Relaxed crystal structures

TiMn4Co8Si3 (Pm-3m), relaxed in r2SCAN:
{"group": "Pm-3m", "cell": {"a": 5.647}, "sites": [["Ti", "1a", 0, 0, 0], ["Si", "3c", 0, 0.5, 0.5], ["Mn", "1b", 0.5, 0.5, 0.5], ["Mn", "3d", 0.5, 0, 0], ["Co", "8g", 0.2527, 0.2527, 0.2527]]}

Mn4Co8Si3B (Pm-3m), relaxed in r2SCAN:
{"group": "Pm-3m", "cell": {"a": 5.52}, "sites": [["B", "1a", 0, 0, 0], ["Si", "3c", 0, 0.5, 0.5], ["Mn", "1b", 0.5, 0.5, 0.5], ["Mn", "3d", 0.5, 0, 0], ["Co", "8g", 0.245, 0.245, 0.245]]}

VMn3Co8Si4 (Pm-3m), relaxed in r2SCAN:
{"group": "Pm-3m", "cell": {"a": 5.604}, "sites": [["V", "1a", 0, 0, 0], ["Mn", "3c", 0, 0.5, 0.5], ["Si", "1b", 0.5, 0.5, 0.5], ["Si", "3d", 0.5, 0, 0], ["Co", "8g", 0.2471, 0.2471, 0.2471]]}

HfMn3Co8Si4 (Pm-3m), relaxed in r2SCAN:
{"group": "Pm-3m", "cell": {"a": 5.677}, "sites": [["Hf", "1a", 0, 0, 0], ["Mn", "3c", 0, 0.5, 0.5], ["Si", "1b", 0.5, 0.5, 0.5], ["Si", "3d", 0.5, 0, 0], ["Co", "8g", 0.2547, 0.2547, 0.2547]]}

HfMn7Co16Si8 (Fm-3m), relaxed in r2SCAN:
{"group": "Fm-3m", "cell": {"a": 11.261}, "sites": [["Hf", "4a", 0, 0, 0], ["Mn", "4b", 0.5, 0.5, 0.5], ["Mn", "24d", 0, 0.25, 0.25], ["Si", "24e", 0.2544, 0, 0], ["Si", "8c", 0.25, 0.25, 0.25], ["Co", "32f", 0.1275, 0.1275, 0.1275], ["Co", "32f", 0.3748, 0.3748, 0.3748]]}
